Relaxed structures: Pm-3m NdZn(100) on Pmc21 ScAlN2(010) [wurtzite (10-10)]

6 cells of NdZn(100) on 5 of ScAlN2(010), with [012] along [201]; the film is strained by +1.7% and +0.7% in the plane and −1.8% along its normal. The learned potential PET-MAD placed the film on the substrate, for up to three pairs of terminations. DFT then relaxed up to 6 Å on each side of the interface, with the rest of the substrate held and the rest of the film rigid, and the same atoms of each slab alone.

The interface (40 Al, 80 N, 24 Nd, 40 Sc and 24 Zn atoms), relaxed in r2SCAN+rVV10:
208
Lattice="-6.6435 4.9339 0 -3.3217 -9.8678 0 0 0 50.4" pbc="T T F"
N -6.65 -7.006 7.029
N -3.328 -7.006 7.029
Sc -6.649 -4.965 7.004
Sc -3.328 -4.965 7.004
N -6.65 -2.072 7.029
N -3.328 -2.072 7.029
Sc -6.649 -0.031 7.004
Sc -3.328 -0.031 7.004
N -6.65 2.862 7.029
Sc -6.649 4.903 7.004
Al -4.989 -7.435 7.866
Al -8.311 -2.501 7.866
Al -4.989 -2.501 7.866
Al -1.667 -2.501 7.866
Al -4.989 2.433 7.866
N -8.311 -4.423 8.011
N -4.989 -4.423 8.011
N -1.667 -4.423 8.011
N -4.989 0.511 8.011
N -1.667 0.511 8.011
N -4.988 -6.898 9.68
N -8.31 -1.964 9.68
N -4.988 -1.964 9.68
N -1.666 -1.964 9.68
N -4.988 2.97 9.68
Al -8.309 -5.023 9.8
Al -4.988 -5.023 9.8
Al -8.309 -0.089 9.8
Al -4.988 -0.09 9.8
Al -1.666 -0.089 9.8
N -3.326 -9.559 10.705
N -6.648 -4.625 10.705
N -3.326 -4.625 10.705
N -6.648 0.309 10.705
N -3.326 0.309 10.705
Sc -6.647 -7.395 10.752
Sc -3.325 -7.395 10.752
Sc -6.647 -2.461 10.752
Sc -3.325 -2.461 10.752
Sc -6.647 2.473 10.752
Sc -3.322 -9.865 12.822
Sc -6.644 -4.931 12.822
Sc -3.322 -4.931 12.822
Sc -6.644 0.003 12.822
Sc -3.322 0.003 12.822
N -6.643 -7.093 12.87
N -3.322 -7.093 12.87
N -6.644 -2.159 12.87
N -3.322 -2.159 12.87
N -6.644 2.775 12.87
Al -4.983 -7.493 13.797
Al -8.304 -2.559 13.797
Al -4.983 -2.559 13.797
Al -1.661 -2.559 13.797
Al -4.983 2.375 13.797
N -8.304 -4.437 13.916
N -4.983 -4.437 13.916
N -1.661 -4.437 13.916
N -4.983 0.497 13.916
N -1.661 0.497 13.916
N -4.983 -6.904 15.568
N -8.304 -1.97 15.568
N -4.983 -1.97 15.568
N -1.661 -1.97 15.568
N -4.983 2.964 15.568
Al -8.304 -5.026 15.687
Al -4.983 -5.026 15.687
Al -8.304 -0.092 15.687
Al -4.983 -0.092 15.687
Al -1.661 -0.092 15.687
N -3.322 -9.56 16.614
N -6.644 -4.626 16.614
N -3.322 -4.626 16.614
N -6.644 0.308 16.614
N -3.322 0.308 16.614
Sc -6.644 -7.398 16.662
Sc -3.322 -7.398 16.662
Sc -6.644 -2.464 16.662
Sc -3.322 -2.464 16.662
Sc -6.644 2.47 16.662
Sc -3.322 -9.865 18.737
Sc -6.644 -4.931 18.737
Sc -3.322 -4.931 18.737
Sc -6.644 0.003 18.737
Sc -3.322 0.003 18.737
N -6.643 -7.093 18.785
N -3.322 -7.093 18.785
N -6.644 -2.159 18.785
N -3.322 -2.159 18.785
N -6.644 2.775 18.785
Al -4.983 -7.493 19.712
Al -8.304 -2.559 19.712
Al -4.983 -2.559 19.712
Al -1.661 -2.559 19.712
Al -4.983 2.375 19.712
N -8.304 -4.437 19.831
N -4.983 -4.437 19.831
N -1.661 -4.437 19.831
N -4.983 0.497 19.831
N -1.661 0.497 19.831
N -4.983 -6.904 21.483
N -8.304 -1.97 21.483
N -4.983 -1.97 21.483
N -1.661 -1.97 21.483
N -4.983 2.964 21.483
Al -8.304 -5.026 21.602
Al -4.983 -5.026 21.602
Al -8.304 -0.092 21.602
Al -4.983 -0.092 21.602
Al -1.661 -0.092 21.602
N -3.322 -9.56 22.529
N -6.644 -4.626 22.529
N -3.322 -4.626 22.529
N -6.644 0.308 22.529
N -3.322 0.308 22.529
Sc -6.644 -7.398 22.577
Sc -3.322 -7.398 22.577
Sc -6.644 -2.464 22.577
Sc -3.322 -2.464 22.577
Sc -6.644 2.47 22.577
Sc -9.957 -4.929 24.65
Sc -6.644 -4.939 24.64
Sc -3.333 -4.931 24.648
Sc -6.644 0.004 24.639
Sc -3.327 0 24.643
N -6.647 -7.096 24.693
N -3.326 -7.096 24.693
N -6.645 -2.151 24.688
N -3.323 -2.156 24.698
N -6.644 2.786 24.698
Al -4.988 -7.502 25.614
Al -8.304 -2.559 25.609
Al -4.986 -2.562 25.611
Al -1.659 -2.555 25.631
Al -4.989 2.374 25.623
N -8.288 -4.439 25.738
N -4.999 -4.441 25.735
N -1.665 -4.432 25.705
N -4.987 0.495 25.728
N -1.664 0.482 25.723
N -5 -6.903 27.391
N -4.988 -1.977 27.389
N -1.649 -2.008 27.437
N -8.317 -1.945 27.376
N -4.975 2.954 27.408
Al -8.268 -5.021 27.518
Al -5.023 -5.011 27.52
Al -4.991 -0.087 27.503
Al -1.658 -0.122 27.491
Al -8.307 -0.049 27.481
N -3.314 -9.492 28.315
N -3.34 -4.587 28.338
N -3.313 0.272 28.374
N -6.654 0.379 28.372
Sc -3.326 -7.378 28.451
N -6.65 -4.571 28.501
Sc -3.359 -2.465 28.522
Sc -6.66 -2.405 28.464
Sc -3.312 2.388 28.469
Sc -6.614 2.498 28.545
Zn -3.177 -5.073 30.247
Zn -9.854 -4.762 30.255
Zn -3.392 -0.091 30.363
Zn -6.821 0.226 30.384
Nd -6.546 -4.789 30.907
Zn -5.522 -1.95 30.996
Zn -4.336 2.308 31.051
Nd -4.921 -7.964 32.278
Nd -3.123 -2.964 32.399
Nd -8.263 -1.637 32.359
Nd -6.636 3.363 32.574
Nd -4.959 0.161 32.956
Zn -7.257 -6.811 33.889
Zn -5.791 -2.783 33.862
Zn -4.419 -5.383 34.016
Zn -8.881 -4.104 34.17
Zn -2.386 -0.682 34.401
Zn -7.531 0.966 34.389
Nd -4.949 -8.073 36.04
Nd -6.609 -4.784 36.04
Nd -3.288 -3.139 36.04
Nd -8.27 -1.494 36.04
Nd -4.949 0.15 36.04
Nd -6.61 3.44 36.04
Zn -4.118 -5.606 37.832
Zn -9.101 -3.961 37.832
Zn -5.779 -2.317 37.832
Zn -2.457 -0.672 37.832
Zn -7.44 0.973 37.832
Zn -4.118 2.617 37.832
Nd -4.951 -8.077 39.684
Nd -6.612 -4.787 39.684
Nd -3.291 -3.143 39.684
Nd -8.273 -1.498 39.684
Nd -4.951 0.147 39.684
Nd -6.612 3.436 39.684
Zn -4.116 -5.611 41.632
Zn -9.099 -3.966 41.632
Zn -5.777 -2.322 41.632
Zn -2.455 -0.677 41.632
Zn -7.438 0.968 41.632
Zn -4.116 2.612 41.632
Nd -4.949 -8.081 43.327
Nd -6.61 -4.792 43.327
Nd -3.288 -3.147 43.327
Nd -8.271 -1.503 43.327
Nd -4.949 0.142 43.327
Nd -6.61 3.431 43.327

The strained slab of Pm-3m NdZn(100) alone (24 Nd and 24 Zn atoms), relaxed in r2SCAN+rVV10:
48
Lattice="-6.6435 4.9339 0 -3.3217 -9.8678 0 0 0 25.92" pbc="T T F"
Zn -4.015 -6.004 6.653
Zn -9.304 -3.604 6.652
Zn -7.077 0.677 6.73
Zn -5.804 -1.888 6.762
Zn -2.851 -0.391 6.75
Zn -4.091 2.18 6.774
Nd -6.637 -4.786 8.098
Nd -3.268 -3.218 8.181
Nd -6.668 3.487 8.195
Nd -4.971 -8.076 8.523
Nd -8.293 -1.508 8.497
Nd -4.976 0.14 8.676
Zn -4.267 -5.455 10.183
Zn -8.999 -4.125 10.185
Zn -5.722 -2.538 10.187
Zn -2.394 -0.857 10.231
Zn -7.558 1.132 10.233
Zn -4.216 2.82 10.193
Nd -4.974 -8.082 12.073
Nd -6.635 -4.793 12.073
Nd -3.313 -3.148 12.073
Nd -8.296 -1.504 12.073
Nd -4.974 0.141 12.073
Nd -6.635 3.43 12.073
Zn -4.144 -5.615 13.866
Zn -9.126 -3.971 13.866
Zn -5.805 -2.326 13.866
Zn -2.483 -0.681 13.866
Zn -7.465 0.963 13.866
Zn -4.144 2.608 13.866
Nd -4.977 -8.086 15.718
Nd -6.638 -4.797 15.718
Nd -3.316 -3.152 15.718
Nd -8.299 -1.508 15.718
Nd -4.977 0.137 15.718
Nd -6.638 3.426 15.718
Zn -4.142 -5.62 17.666
Zn -9.124 -3.976 17.666
Zn -5.802 -2.331 17.666
Zn -2.481 -0.686 17.666
Zn -7.463 0.958 17.666
Zn -4.142 2.603 17.666
Nd -4.974 -8.091 19.36
Nd -6.635 -4.801 19.36
Nd -3.313 -3.157 19.36
Nd -8.296 -1.512 19.36
Nd -4.974 0.132 19.36
Nd -6.635 3.422 19.36

The interface (40 Al, 80 N, 24 Nd, 40 Sc and 24 Zn atoms), relaxed in r2SCAN+rVV10:
208
Lattice="-6.6435 4.9339 0 -3.3217 -9.8678 0 0 0 50.4" pbc="T T F"
N -6.65 -7.006 6.734
N -3.328 -7.006 6.734
Sc -6.649 -4.965 6.709
Sc -3.328 -4.965 6.709
N -6.65 -2.072 6.734
N -3.328 -2.072 6.734
Sc -6.649 -0.031 6.709
Sc -3.328 -0.031 6.709
N -6.65 2.862 6.734
Sc -6.649 4.903 6.709
Al -4.989 -7.435 7.571
Al -8.311 -2.501 7.571
Al -4.989 -2.501 7.571
Al -1.667 -2.501 7.571
Al -4.989 2.433 7.571
N -8.311 -4.423 7.716
N -4.989 -4.423 7.716
N -1.667 -4.423 7.716
N -4.989 0.511 7.716
N -1.667 0.511 7.716
N -4.988 -6.898 9.385
N -8.31 -1.964 9.385
N -4.988 -1.964 9.385
N -1.666 -1.964 9.385
N -4.988 2.97 9.385
Al -8.309 -5.023 9.505
Al -4.988 -5.023 9.505
Al -8.309 -0.089 9.505
Al -4.988 -0.09 9.505
Al -1.666 -0.089 9.505
N -3.326 -9.559 10.41
N -6.648 -4.625 10.41
N -3.326 -4.625 10.41
N -6.648 0.309 10.41
N -3.326 0.309 10.41
Sc -6.647 -7.395 10.457
Sc -3.325 -7.395 10.457
Sc -6.647 -2.461 10.457
Sc -3.325 -2.461 10.457
Sc -6.647 2.473 10.457
Sc -3.322 -9.865 12.527
Sc -6.644 -4.931 12.527
Sc -3.322 -4.931 12.527
Sc -6.644 0.003 12.527
Sc -3.322 0.003 12.527
N -6.643 -7.093 12.574
N -3.322 -7.093 12.574
N -6.644 -2.159 12.574
N -3.322 -2.159 12.574
N -6.644 2.775 12.574
Al -4.983 -7.493 13.502
Al -8.304 -2.559 13.502
Al -4.983 -2.559 13.502
Al -1.661 -2.559 13.502
Al -4.983 2.375 13.502
N -8.304 -4.437 13.62
N -4.983 -4.437 13.62
N -1.661 -4.437 13.62
N -4.983 0.497 13.62
N -1.661 0.497 13.62
N -4.983 -6.904 15.273
N -8.304 -1.97 15.273
N -4.983 -1.97 15.273
N -1.661 -1.97 15.273
N -4.983 2.964 15.273
Al -8.304 -5.026 15.392
Al -4.983 -5.026 15.392
Al -8.304 -0.092 15.392
Al -4.983 -0.092 15.392
Al -1.661 -0.092 15.392
N -3.322 -9.56 16.319
N -6.644 -4.626 16.319
N -3.322 -4.626 16.319
N -6.644 0.308 16.319
N -3.322 0.308 16.319
Sc -6.644 -7.398 16.367
Sc -3.322 -7.398 16.367
Sc -6.644 -2.464 16.367
Sc -3.322 -2.464 16.367
Sc -6.644 2.47 16.367
Sc -3.322 -9.865 18.442
Sc -6.644 -4.931 18.442
Sc -3.322 -4.931 18.442
Sc -6.644 0.003 18.442
Sc -3.322 0.003 18.442
N -6.643 -7.093 18.49
N -3.322 -7.093 18.49
N -6.644 -2.159 18.49
N -3.322 -2.159 18.49
N -6.644 2.775 18.49
Al -4.983 -7.493 19.417
Al -8.304 -2.559 19.417
Al -4.983 -2.559 19.417
Al -1.661 -2.559 19.417
Al -4.983 2.375 19.417
N -8.304 -4.437 19.536
N -4.983 -4.437 19.536
N -1.661 -4.437 19.536
N -4.983 0.497 19.536
N -1.661 0.497 19.536
N -4.983 -6.904 21.188
N -8.304 -1.97 21.188
N -4.983 -1.97 21.188
N -1.661 -1.97 21.188
N -4.983 2.964 21.188
Al -8.304 -5.026 21.307
Al -4.983 -5.026 21.307
Al -8.304 -0.092 21.307
Al -4.983 -0.092 21.307
Al -1.661 -0.092 21.307
N -3.322 -9.56 22.235
N -6.644 -4.626 22.235
N -3.322 -4.626 22.235
N -6.644 0.308 22.235
N -3.322 0.308 22.235
Sc -6.644 -7.398 22.282
Sc -3.322 -7.398 22.282
Sc -6.644 -2.464 22.282
Sc -3.322 -2.464 22.282
Sc -6.644 2.47 22.282
Sc -6.646 -4.941 24.347
Sc -3.327 -4.934 24.336
N -6.65 -7.103 24.395
N -3.324 -7.096 24.387
N -6.649 -2.145 24.395
N -3.33 -2.14 24.392
Sc -6.647 0.014 24.352
Sc -3.327 0.014 24.366
Sc -0.008 -0.006 24.361
N -6.646 2.772 24.399
Al -4.983 -7.516 25.3
Al -8.306 -2.57 25.303
Al -4.986 -2.541 25.319
Al -1.674 -2.539 25.318
Al -4.988 2.374 25.338
N -8.302 -4.447 25.435
N -4.982 -4.42 25.414
N -1.676 -4.426 25.424
N -4.995 0.492 25.46
N -1.662 0.478 25.47
N -4.976 -6.896 27.041
N -8.305 -1.994 27.079
N -4.982 -1.979 27.108
N -1.672 -1.961 27.093
N -5.002 2.974 27.113
Al -8.301 -5.003 27.224
Al -4.951 -5.017 27.17
Al -1.699 -5.044 27.174
Al -4.989 -0.086 27.248
Al -1.674 -0.067 27.297
N -3.289 -9.528 28.183
Sc -3.351 -7.38 28.172
Sc -6.613 -7.266 28.171
N -6.596 -4.625 28.16
N -3.323 -4.636 28.163
Sc -3.299 -2.502 28.189
Sc -6.654 -2.449 28.167
N -6.701 0.257 28.155
N -3.363 0.416 28.167
Sc -6.681 2.381 28.164
Nd -5.287 -4.64 30.323
Nd -7.877 -0.089 30.341
Nd -9.313 -5.204 30.459
Nd -3.854 0.486 30.531
Nd -4.143 -7.347 31.475
Nd -2.442 -2.311 31.492
Zn -5.49 -1.81 31.715
Zn -7.778 -2.948 31.876
Zn -6.995 -6.601 32.078
Zn -6.204 1.909 32.148
Zn -3.201 -4.862 32.755
Zn -1.499 0.059 32.807
Nd -5.816 -4.071 34.108
Nd -7.194 -0.707 34.125
Nd -4.029 0.897 34.231
Nd -8.956 -5.676 34.257
Nd -3.943 -7.267 34.462
Nd -2.35 -2.463 34.472
Zn -6.49 -6.506 36.078
Zn -3.168 -4.861 36.078
Zn -8.151 -3.217 36.078
Zn -4.829 -1.572 36.078
Zn -1.507 0.073 36.078
Zn -6.49 1.717 36.078
Nd -3.998 -7.328 37.871
Nd -5.659 -4.039 37.871
Nd -2.338 -2.394 37.871
Nd -7.32 -0.75 37.871
Nd -3.998 0.895 37.871
Nd -5.659 4.184 37.871
Zn -6.484 -6.507 39.761
Zn -3.162 -4.862 39.761
Zn -8.145 -3.218 39.761
Zn -4.823 -1.573 39.761
Zn -1.501 0.071 39.761
Zn -6.484 1.716 39.761
Nd -3.995 -7.335 41.647
Nd -5.656 -4.046 41.647
Nd -2.334 -2.402 41.647
Nd -7.316 -0.757 41.647
Nd -3.995 0.888 41.647
Nd -5.656 4.177 41.647
Zn -6.482 -6.512 43.35
Zn -3.16 -4.867 43.35
Zn -8.143 -3.223 43.35
Zn -4.821 -1.578 43.35
Zn -1.499 0.066 43.35
Zn -6.482 1.711 43.35

The strained slab of Pm-3m NdZn(100) alone (24 Nd and 24 Zn atoms), relaxed in r2SCAN+rVV10:
48
Lattice="-6.6435 4.9339 0 -3.3217 -9.8678 0 0 0 25.92" pbc="T T F"
Nd -4.067 -7.302 6.851
Nd -5.728 -4.013 6.851
Nd -2.406 -2.368 6.851
Nd -7.389 -0.724 6.851
Nd -4.067 0.921 6.851
Nd -5.728 4.21 6.851
Zn -6.558 -6.48 8.438
Zn -3.237 -4.835 8.438
Zn -8.219 -3.191 8.438
Zn -4.898 -1.546 8.438
Zn -1.576 0.098 8.438
Zn -6.558 1.743 8.438
Nd -4.067 -7.302 10.299
Nd -5.728 -4.013 10.299
Nd -2.406 -2.369 10.299
Nd -7.388 -0.724 10.299
Nd -4.067 0.921 10.299
Nd -5.728 4.21 10.299
Zn -6.558 -6.479 12.072
Zn -3.237 -4.834 12.072
Zn -8.219 -3.19 12.072
Zn -4.897 -1.545 12.072
Zn -1.576 0.099 12.072
Zn -6.558 1.744 12.072
Nd -4.067 -7.301 13.865
Nd -5.728 -4.012 13.865
Nd -2.406 -2.367 13.865
Nd -7.389 -0.723 13.865
Nd -4.067 0.922 13.865
Nd -5.728 4.211 13.865
Zn -6.552 -6.48 15.755
Zn -3.231 -4.836 15.755
Zn -8.213 -3.191 15.755
Zn -4.891 -1.546 15.755
Zn -1.57 0.098 15.755
Zn -6.552 1.743 15.755
Nd -4.063 -7.309 17.641
Nd -5.724 -4.019 17.641
Nd -2.402 -2.375 17.641
Nd -7.385 -0.73 17.641
Nd -4.063 0.914 17.641
Nd -5.724 4.204 17.641
Zn -6.55 -6.485 19.344
Zn -3.229 -4.841 19.344
Zn -8.211 -3.196 19.344
Zn -4.889 -1.551 19.344
Zn -1.568 0.093 19.344
Zn -6.55 1.738 19.344
